Relaxed structures: Sc(0001) on Ti2N(101) (anti-rutile structure)

The metal film is strained to fit the substrate, and the learned potential PET-MAD placed it. DFT then relaxed the substrate's upper half and the film's two nearest planes, with the rest of the film rigid.

The strained film alone (24 Sc atoms), relaxed in r2SCAN+rVV10:
24
Lattice="-5.7764 0 0 0 -9.8499 0 0 0 29.6665" pbc="T T F"
Sc -4.635 -6.972 16.239
Sc -1.747 -5.332 16.236
Sc -1.755 -2.043 16.205
Sc -4.641 -0.406 16.241
Sc -1.732 -8.617 16.308
Sc -4.627 -3.685 16.311
Sc -5.62 -8.617 18.786
Sc -2.755 -6.976 18.785
Sc -5.643 -5.333 18.783
Sc -2.735 -3.689 18.783
Sc -5.632 -2.053 18.799
Sc -2.746 -0.412 18.781
Sc -1.76 -8.618 21.418
Sc -4.648 -6.976 21.418
Sc -1.76 -5.335 21.418
Sc -4.648 -3.693 21.418
Sc -1.76 -2.051 21.418
Sc -4.648 -0.41 21.418
Sc -5.611 -8.618 24.01
Sc -2.722 -6.976 24.01
Sc -5.611 -5.335 24.01
Sc -2.722 -3.693 24.01
Sc -5.611 -2.051 24.01
Sc -2.722 -0.41 24.01

The substrate's slab alone (16 N and 32 Ti atoms), relaxed in r2SCAN+rVV10:
48
Lattice="-5.7764 0 0 0 -9.8499 0 0 0 29.6665" pbc="T T F"
Ti -4.244 -6.443 5.503
Ti -1.361 -5.875 5.5
Ti -4.244 -1.518 5.503
Ti -1.361 -0.95 5.5
N -3.103 -9.793 5.941
N -0.214 -7.443 5.941
N -3.103 -4.868 5.941
N -0.214 -2.518 5.941
Ti -4.846 -8.944 6.745
Ti -1.957 -8.294 6.743
Ti -4.846 -4.019 6.745
Ti -1.957 -3.369 6.743
Ti -0.134 -6.412 7.863
Ti -3.022 -5.902 7.863
Ti -0.134 -1.486 7.863
Ti -3.022 -0.977 7.863
N -4.722 -9.843 8.602
N -1.834 -7.395 8.602
N -4.722 -4.918 8.602
N -1.834 -2.47 8.602
Ti -0.598 -8.849 9.362
Ti -3.486 -8.388 9.362
Ti -0.598 -3.924 9.362
Ti -3.486 -3.463 9.362
Ti -1.752 -6.407 10.426
Ti -4.64 -5.907 10.426
Ti -1.752 -1.482 10.426
Ti -4.64 -0.982 10.426
N -3.422 -7.383 11.172
N -0.534 -4.931 11.172
N -3.422 -2.458 11.172
N -0.534 -0.006 11.172
Ti -2.25 -8.894 11.902
Ti -5.138 -8.345 11.902
Ti -2.25 -3.969 11.902
Ti -5.138 -3.42 11.902
Ti -3.287 -6.499 13.039
Ti -0.398 -5.816 13.037
Ti -3.287 -1.574 13.039
Ti -0.398 -0.891 13.037
N -5.045 -7.329 13.835
N -2.156 -4.987 13.835
N -5.045 -2.404 13.835
N -2.156 -0.062 13.835
Ti -3.92 -8.921 14.256
Ti -1.035 -8.317 14.255
Ti -3.92 -3.996 14.256
Ti -1.035 -3.392 14.255

The strained film alone (24 Sc atoms), relaxed in r2SCAN+rVV10:
24
Lattice="-5.7764 0 0 0 -9.8499 0 0 0 29.6665" pbc="T T F"
Sc -3.053 -8.622 16.429
Sc -0.165 -6.98 16.429
Sc -3.053 -5.338 16.429
Sc -0.165 -3.697 16.429
Sc -3.053 -2.055 16.429
Sc -0.165 -0.413 16.429
Sc -1.147 -8.612 18.969
Sc -4.035 -6.97 18.969
Sc -1.147 -5.329 18.969
Sc -4.035 -3.687 18.969
Sc -1.147 -2.045 18.969
Sc -4.035 -0.404 18.969
Sc -3.061 -8.617 21.578
Sc -0.172 -6.975 21.578
Sc -3.061 -5.333 21.578
Sc -0.172 -3.692 21.578
Sc -3.061 -2.05 21.578
Sc -0.172 -0.408 21.578
Sc -1.135 -8.617 24.17
Sc -4.023 -6.975 24.17
Sc -1.135 -5.333 24.17
Sc -4.023 -3.692 24.17
Sc -1.135 -2.05 24.17
Sc -4.023 -0.408 24.17
